Relaxed structures: I4/mcm Mo5Ge3(100) on I41md TaAs(001)

1 cell of Mo5Ge3(100) on 4 of TaAs(001), with [001] along [1-10]; the film is strained by −1.1% and −1.8% in the plane and +1.4% along its normal. The learned potential PET-MAD placed the film on the substrate, for up to three pairs of terminations. DFT then relaxed up to 6 Å on each side of the interface, with the rest of the substrate held and the rest of the film rigid, and the same atoms of each slab alone.

The interface (16 As, 18 Ge, 30 Mo and 16 Ta atoms), relaxed in r2SCAN+rVV10:
80
Lattice="3.4374 3.4374 0 -6.8749 6.8749 0 0 0 40.32" pbc="T T F"
As 0.003 1.709 7.237
As -3.434 5.146 7.237
As 0.003 5.146 7.237
As -3.434 8.584 7.237
Ta -1.712 3.426 8.195
Ta 1.725 3.426 8.195
Ta -5.15 6.864 8.195
Ta -1.712 6.864 8.195
As -3.433 3.435 10.199
As 0.004 3.435 10.199
As -6.87 6.873 10.199
As -3.433 6.873 10.199
Ta -1.715 1.717 11.182
Ta -5.152 5.155 11.182
Ta -1.715 5.155 11.182
Ta -5.152 8.592 11.182
As 1.675 3.442 13.133
As -5.154 6.874 13.112
As -1.67 6.868 13.133
As -1.717 3.436 13.154
Ta -3.435 8.592 14.031
Ta -0.051 1.697 14.093
Ta -3.383 5.175 14.093
Ta 0.002 5.155 14.192
As 1.698 1.781 15.928
As -1.694 8.532 15.928
As -1.715 1.803 16.196
As -1.718 5.074 16.196
Ta -6.825 6.86 16.808
Ta -3.485 6.891 16.809
Ta 0.143 3.432 17.216
Ta -0.139 6.881 17.215
Mo -5.337 5.34 18.547
Mo -4.973 8.411 18.547
Ge -0.366 0.416 19.366
Ge 0.001 5.158 19.411
Ge -3.072 6.462 19.368
Mo 0.686 2.864 20.306
Mo -0.685 7.451 20.307
Ge -1.718 3.44 20.927
Mo -5.157 6.877 21.014
Mo -3.438 8.595 21.015
Mo 2.382 4.469 21.763
Mo -2.382 5.847 21.765
Ge 1.401 2.034 22.666
Ge -4.839 4.845 22.666
Mo -0.354 3.83 23.205
Mo 0.354 6.486 23.206
Mo -3.754 7.197 23.664
Mo -3.121 9.995 23.664
Ge 2.026 4.845 24.281
Ge -2.028 5.469 24.281
Mo 0.994 2.449 25.169
Mo -0.995 7.867 25.168
Mo -1.717 3.438 25.949
Ge -5.157 6.878 25.948
Mo 0 5.157 25.954
Ge -3.438 8.597 25.952
Mo -0.725 0.733 26.731
Mo -2.712 6.146 26.733
Ge 0.309 3.127 27.619
Ge -3.747 3.749 27.617
Mo -5.49 5.495 28.214
Mo -4.819 8.259 28.215
Mo -2.091 2.092 28.682
Mo -1.347 4.786 28.68
Ge -0.311 0.312 29.209
Ge -3.127 6.567 29.209
Mo 0.714 2.727 30.17
Mo -4.15 4.154 30.169
Mo -5.155 6.881 30.912
Mo -3.433 8.597 30.909
Ge -1.712 3.438 31.117
Ge 0.002 5.162 31.112
Mo 2.45 4.422 31.571
Mo -2.451 5.889 31.568
Ge 1.258 2.18 32.711
Ge -4.693 4.694 32.71
Mo -6.487 6.491 33.214
Mo -3.818 7.259 33.217

The strained slab of I4/mcm Mo5Ge3(100) alone (18 Ge and 30 Mo atoms), relaxed in r2SCAN+rVV10:
48
Lattice="3.4374 3.4374 0 -6.8749 6.8749 0 0 0 28" pbc="T T F"
Mo -5.489 5.493 6.745
Mo -4.827 8.269 6.747
Ge -0.464 0.468 7.166
Ge -2.978 6.419 7.165
Mo 0.744 2.697 8.38
Mo -4.188 4.193 8.379
Ge -1.722 3.446 8.799
Ge -0.002 5.164 8.805
Mo -5.158 6.882 9.025
Mo -3.44 8.601 9.025
Mo -0.999 1.004 9.781
Mo -2.444 5.886 9.782
Ge 1.415 2.027 10.738
Ge -4.857 4.862 10.738
Mo -3.072 3.077 11.249
Mo -0.371 3.811 11.249
Mo -6.551 6.555 11.719
Mo -3.767 7.209 11.72
Ge 2.023 4.85 12.332
Ge -2.03 5.474 12.332
Mo 0.992 2.454 13.219
Mo -4.435 4.435 13.219
Mo -1.719 3.444 13.999
Mo -0.002 5.162 14.005
Ge -5.159 6.884 13.999
Ge -3.44 8.602 14.003
Mo -0.727 0.739 14.782
Mo -2.715 6.152 14.784
Ge 0.307 3.132 15.67
Ge -3.749 3.755 15.668
Mo -5.493 5.5 16.265
Mo -4.822 8.264 16.266
Mo -2.094 2.097 16.733
Mo -1.35 4.791 16.731
Ge -0.314 0.317 17.26
Ge -3.129 6.572 17.26
Mo 0.711 2.732 18.221
Mo -4.152 4.159 18.22
Mo -5.157 6.886 18.963
Mo -3.436 8.602 18.96
Ge -1.714 3.443 19.168
Ge -0.001 5.168 19.163
Mo -0.99 0.99 19.622
Mo -2.454 5.894 19.619
Ge 1.255 2.185 20.762
Ge -4.695 4.699 20.761
Mo -6.49 6.497 21.265
Mo -3.821 7.264 21.268
